Relaxed structures: P4/nmm BaZrN2(001) on F-43m BP(100)

5 cells of BaZrN2(001) on 8 of BP(100), with [2-10] along [001]; the film is strained by −2.7% and −2.7% in the plane and +3.4% along its normal. The learned potential PET-MAD placed the film on the substrate, for up to three pairs of terminations. DFT then relaxed up to 6 Å on each side of the interface, with the rest of the substrate held and the rest of the film rigid, and the same atoms of each slab alone.

The interface (80 B, 30 Ba, 60 N, 80 P and 30 Zr atoms), relaxed in r2SCAN+rVV10:
280
Lattice="6.4021 6.4021 0 -6.4021 6.4021 0 0 0 64" pbc="T T F"
P 0.001 4.794 7.197
P -3.2 7.995 7.197
P 3.202 7.995 7.197
P 0.001 11.196 7.197
B -1.128 4.801 8.666
B 1.129 4.803 8.67
B -4.329 8.002 8.666
B -2.072 8.004 8.67
B 2.073 8.002 8.666
B 4.33 8.004 8.67
B -1.128 11.203 8.666
B 1.129 11.205 8.67
P -1.6 3.201 9.646
P 1.602 3.201 9.644
P -4.801 6.402 9.646
P -1.599 6.402 9.644
P 1.602 6.402 9.646
P 4.803 6.402 9.644
P -1.599 9.603 9.646
P 1.602 9.603 9.644
B 0.001 0.044 10.8
B -3.2 3.245 10.8
B 0.001 3.156 10.801
B 3.202 3.245 10.8
B -3.2 6.357 10.801
B 0.001 6.446 10.8
B 3.202 6.357 10.801
B 0.001 9.558 10.801
P 0.001 4.801 11.912
P -3.2 8.002 11.912
P 3.202 8.002 11.912
P 0.001 11.203 11.912
P 0 1.599 11.951
P -3.201 4.801 11.951
P 3.201 4.801 11.951
P 0 8.002 11.951
B -1.601 1.601 13.063
B 1.6 1.601 13.063
B -4.802 4.802 13.063
B -1.6 4.802 13.063
B 1.601 4.802 13.063
B 4.802 4.802 13.063
B -1.601 8.003 13.063
B 1.601 8.003 13.063
P -1.601 3.201 14.195
P 1.6 3.201 14.195
P -4.802 6.402 14.195
P -1.601 6.402 14.195
P 1.6 6.402 14.195
P 4.802 6.402 14.195
P -1.601 9.603 14.195
P 1.601 9.603 14.195
B 0 0 15.327
B -3.201 3.201 15.327
B 0 3.201 15.327
B 3.201 3.201 15.327
B -3.201 6.402 15.327
B 0 6.402 15.327
B 3.201 6.402 15.327
B 0 9.603 15.327
P 0 1.601 16.458
P -3.201 4.802 16.458
P 0 4.802 16.458
P 3.201 4.802 16.458
P -3.201 8.003 16.458
P 0 8.003 16.458
P 3.201 8.003 16.458
P 0 11.204 16.458
B -1.601 1.601 17.59
B 1.601 1.601 17.59
B -4.802 4.802 17.59
B -1.6 4.802 17.59
B 1.601 4.802 17.59
B 4.802 4.802 17.59
B -1.601 8.003 17.59
B 1.601 8.003 17.59
P -1.601 3.201 18.722
P 1.6 3.201 18.722
P -4.802 6.402 18.722
P -1.601 6.402 18.722
P 1.6 6.402 18.722
P 4.802 6.402 18.722
P -1.601 9.603 18.722
P 1.601 9.603 18.722
B 0 0 19.854
B -3.201 3.201 19.854
B 0 3.201 19.854
B 3.201 3.201 19.854
B -3.201 6.402 19.854
B 0 6.402 19.854
B 3.201 6.402 19.854
B 0 9.603 19.854
P 0 1.601 20.985
P -3.201 4.802 20.985
P 0 4.802 20.985
P 3.201 4.802 20.985
P -3.201 8.003 20.985
P 0 8.003 20.985
P 3.201 8.003 20.985
P 0 11.204 20.985
B -1.601 1.601 22.117
B 1.6 1.601 22.117
B -4.802 4.802 22.117
B -1.6 4.802 22.117
B 1.601 4.802 22.117
B 4.802 4.802 22.117
B -1.601 8.003 22.117
B 1.601 8.003 22.117
P -1.601 3.201 23.249
P 1.6 3.201 23.249
P -4.802 6.402 23.249
P -1.601 6.402 23.249
P 1.6 6.402 23.249
P 4.802 6.402 23.249
P -1.601 9.603 23.249
P 1.601 9.603 23.249
B -0.002 0.004 24.384
B -3.198 3.21 24.382
B 0.004 3.19 24.383
B 3.197 3.209 24.383
B -3.204 6.387 24.382
B 0.002 6.415 24.382
B 3.203 6.396 24.383
B -0.004 9.592 24.383
P -0.022 1.594 25.544
P -3.176 4.796 25.546
P 0.029 4.805 25.486
P 3.222 4.805 25.542
P -3.231 7.996 25.487
P -0.027 8.005 25.547
P 3.182 8.006 25.493
P 0.018 11.198 25.494
B -1.506 4.805 26.648
B 1.595 4.819 26.654
B -4.797 7.981 26.656
B -1.698 7.994 26.651
B 1.614 8.019 26.651
B 4.731 8.008 26.66
B -1.532 11.194 26.659
B 1.586 11.182 26.654
P -1.593 3.218 27.815
P 1.6 3.2 27.779
P -4.789 6.358 27.814
P -1.604 6.397 27.814
P 1.586 6.441 27.809
P 4.8 6.4 27.814
P -1.609 9.583 27.817
P 1.6 9.598 27.836
B 0.017 0.406 28.788
B 0.022 2.773 28.793
B 3.178 3.629 28.793
B -3.191 3.723 28.799
B -3.186 5.839 28.806
B 3.179 5.993 28.786
B -0.019 6.95 28.801
B -0.012 9.069 28.801
P 0.522 1.583 30.157
P 2.673 4.82 30.156
P -3.442 4.765 30.337
P 0.217 8.015 30.338
Ba 0.374 5.622 32.689
Ba -3.645 7.099 32.698
Ba -1.089 1.841 32.938
Ba 4.218 4.44 32.95
Ba 1.575 9.566 32.882
N 1.566 3.145 33.443
N -2.275 4.414 33.39
N -0.995 8.267 33.392
N 2.857 6.955 33.452
N 0.274 12.134 33.452
Zr 1.565 3.144 35.42
Zr -2.278 4.446 35.381
Zr 2.833 6.971 35.428
Zr -0.989 8.242 35.382
Zr 0.298 12.119 35.429
N -0.372 3.786 36.21
N -4.185 5.066 36.236
N -1.635 6.343 36.224
N 4.767 6.343 36.232
N 0.915 7.621 36.239
N -2.899 8.9 36.206
N 3.481 8.914 36.19
N -0.349 10.175 36.191
N 0.924 1.233 36.259
N 2.207 5.052 36.26
Zr -1.005 1.87 36.977
Zr 4.136 4.414 36.976
Zr 0.28 5.697 36.98
Zr -3.55 6.989 36.979
Zr 1.567 9.545 36.973
N -0.994 1.861 38.995
N 4.127 4.422 38.995
N 0.286 5.702 38.995
N -3.555 6.983 38.995
N 1.567 9.543 38.995
Ba 1.565 3.143 39.245
Ba -2.276 4.423 39.245
Ba 2.846 6.984 39.245
Ba -0.995 8.264 39.245
Ba 0.285 12.106 39.245
Ba -0.996 1.862 41.816
Ba 4.126 4.423 41.816
Ba 0.284 5.704 41.816
Ba -3.557 6.984 41.816
Ba 1.565 9.545 41.816
N 1.566 3.14 42.063
N -2.275 4.42 42.063
N 2.847 6.981 42.063
N -0.995 8.261 42.063
N 0.286 12.103 42.063
Zr 1.567 3.14 44.073
Zr -2.274 4.421 44.073
Zr 2.847 6.981 44.073
Zr -0.994 8.262 44.073
Zr 0.286 12.103 44.073
N 0.927 1.22 44.854
N -0.354 3.78 44.852
N -4.195 5.06 44.852
N 2.208 5.061 44.854
N -1.634 6.341 44.854
N 4.768 6.341 44.852
N 0.927 7.621 44.852
N -2.914 8.902 44.852
N 3.488 8.902 44.854
N -0.353 10.182 44.854
Zr -0.994 1.86 45.634
Zr 4.127 4.421 45.634
Zr 0.286 5.701 45.634
Zr -3.555 6.982 45.634
Zr 1.566 9.542 45.634
N -0.994 1.861 47.643
N 4.127 4.422 47.643
N 0.286 5.702 47.643
N -3.555 6.983 47.643
N 1.567 9.543 47.643
Ba 1.565 3.143 47.893
Ba -2.276 4.423 47.893
Ba 2.846 6.984 47.893
Ba -0.995 8.264 47.893
Ba 0.285 12.106 47.893
Ba -0.996 1.862 50.464
Ba 4.126 4.423 50.464
Ba 0.284 5.704 50.464
Ba -3.557 6.984 50.464
Ba 1.565 9.545 50.464
N 1.566 3.14 50.712
N -2.275 4.42 50.712
N 2.847 6.981 50.712
N -0.995 8.261 50.712
N 0.286 12.103 50.712
Zr 1.569 3.139 52.72
Zr -2.272 4.42 52.72
Zr 2.849 6.981 52.72
Zr -0.992 8.261 52.72
Zr 0.288 12.102 52.72
N 0.928 1.217 53.483
N -0.351 3.777 53.483
N -4.192 5.058 53.483
N 2.209 5.058 53.483
N -1.633 6.338 53.483
N 4.771 6.338 53.483
N 0.93 7.619 53.483
N -2.912 8.899 53.483
N 3.489 8.899 53.483
N -0.352 10.18 53.483
Zr -0.994 1.858 54.271
Zr 4.127 4.419 54.271
Zr 0.286 5.7 54.271
Zr -3.555 6.98 54.271
Zr 1.567 9.541 54.271
N -0.995 1.854 56.263
N 4.126 4.415 56.263
N 0.285 5.695 56.263
N -3.556 6.976 56.263
N 1.566 9.536 56.263
Ba 1.569 3.142 56.709
Ba -2.272 4.423 56.709
Ba 2.849 6.984 56.709
Ba -0.992 8.264 56.709
Ba 0.288 12.105 56.709

The strained slab of P4/nmm BaZrN2(001) alone (30 Ba, 60 N and 30 Zr atoms), relaxed in r2SCAN+rVV10:
120
Lattice="6.4021 6.4021 0 -6.4021 6.4021 0 0 0 38.4" pbc="T T F"
Ba -0.998 1.847 7.445
Ba 4.125 4.409 7.444
Ba 0.283 5.688 7.445
Ba -3.558 6.97 7.445
Ba 1.563 9.53 7.444
N 1.555 3.121 7.781
N -2.285 4.402 7.781
N 2.836 6.963 7.781
N -1.006 8.243 7.781
N 0.275 12.084 7.781
Zr 1.558 3.124 9.776
Zr -2.283 4.404 9.776
Zr 2.838 6.965 9.776
Zr -1.003 8.245 9.776
Zr 0.278 12.087 9.776
N 0.918 1.203 10.559
N -0.363 3.764 10.558
N -4.204 5.044 10.559
N 2.198 5.045 10.559
N -1.643 6.325 10.559
N 4.759 6.325 10.559
N 0.918 7.605 10.559
N -2.923 8.886 10.559
N 3.478 8.886 10.559
N -0.363 10.166 10.559
Zr -1.003 1.843 11.335
Zr 4.119 4.404 11.335
Zr 0.277 5.685 11.335
Zr -3.564 6.965 11.335
Zr 1.558 9.526 11.335
N -1.003 1.843 13.343
N 4.119 4.404 13.343
N 0.277 5.684 13.343
N -3.564 6.965 13.343
N 1.558 9.526 13.343
Ba 1.557 3.125 13.592
Ba -2.285 4.405 13.592
Ba 2.837 6.966 13.592
Ba -1.004 8.247 13.592
Ba 0.276 12.088 13.592
Ba -1.005 1.845 16.163
Ba 4.117 4.405 16.163
Ba 0.276 5.686 16.163
Ba -3.566 6.966 16.163
Ba 1.556 9.527 16.163
N 1.558 3.122 16.411
N -2.284 4.402 16.411
N 2.838 6.963 16.411
N -1.003 8.244 16.411
N 0.277 12.085 16.411
Zr 1.558 3.122 18.421
Zr -2.283 4.403 18.421
Zr 2.838 6.964 18.421
Zr -1.003 8.244 18.421
Zr 0.278 12.085 18.421
N 0.918 1.202 19.202
N -0.362 3.762 19.199
N -4.204 5.043 19.199
N 2.199 5.043 19.202
N -1.642 6.323 19.202
N 4.759 6.323 19.199
N 0.918 7.603 19.199
N -2.923 8.884 19.199
N 3.479 8.884 19.202
N -0.362 10.165 19.202
Zr -1.003 1.842 19.982
Zr 4.119 4.403 19.982
Zr 0.277 5.683 19.982
Zr -3.564 6.964 19.982
Zr 1.558 9.525 19.982
N -1.003 1.843 21.991
N 4.119 4.404 21.991
N 0.277 5.684 21.991
N -3.564 6.965 21.991
N 1.558 9.526 21.991
Ba 1.557 3.125 22.24
Ba -2.285 4.405 22.24
Ba 2.837 6.966 22.24
Ba -1.004 8.247 22.24
Ba 0.276 12.088 22.24
Ba -1.005 1.845 24.811
Ba 4.117 4.405 24.811
Ba 0.276 5.686 24.811
Ba -3.566 6.966 24.811
Ba 1.556 9.527 24.811
N 1.558 3.122 25.059
N -2.284 4.402 25.059
N 2.838 6.963 25.059
N -1.003 8.244 25.059
N 0.277 12.085 25.059
Zr 1.56 3.122 27.067
Zr -2.281 4.402 27.067
Zr 2.841 6.963 27.067
Zr -1.001 8.243 27.067
Zr 0.28 12.085 27.067
N 0.919 1.199 27.83
N -0.359 3.76 27.831
N -4.201 5.04 27.831
N 2.2 5.04 27.83
N -1.641 6.32 27.83
N 4.762 6.321 27.831
N 0.921 7.601 27.831
N -2.92 8.881 27.831
N 3.48 8.881 27.83
N -0.361 10.162 27.83
Zr -1.003 1.841 28.618
Zr 4.119 4.401 28.618
Zr 0.277 5.682 28.618
Zr -3.564 6.962 28.618
Zr 1.558 9.523 28.618
N -1.004 1.836 30.61
N 4.118 4.397 30.61
N 0.276 5.677 30.61
N -3.565 6.958 30.61
N 1.557 9.518 30.61
Ba 1.56 3.125 31.056
Ba -2.281 4.405 31.056
Ba 2.841 6.966 31.056
Ba -1.001 8.246 31.056
Ba 0.28 12.088 31.056
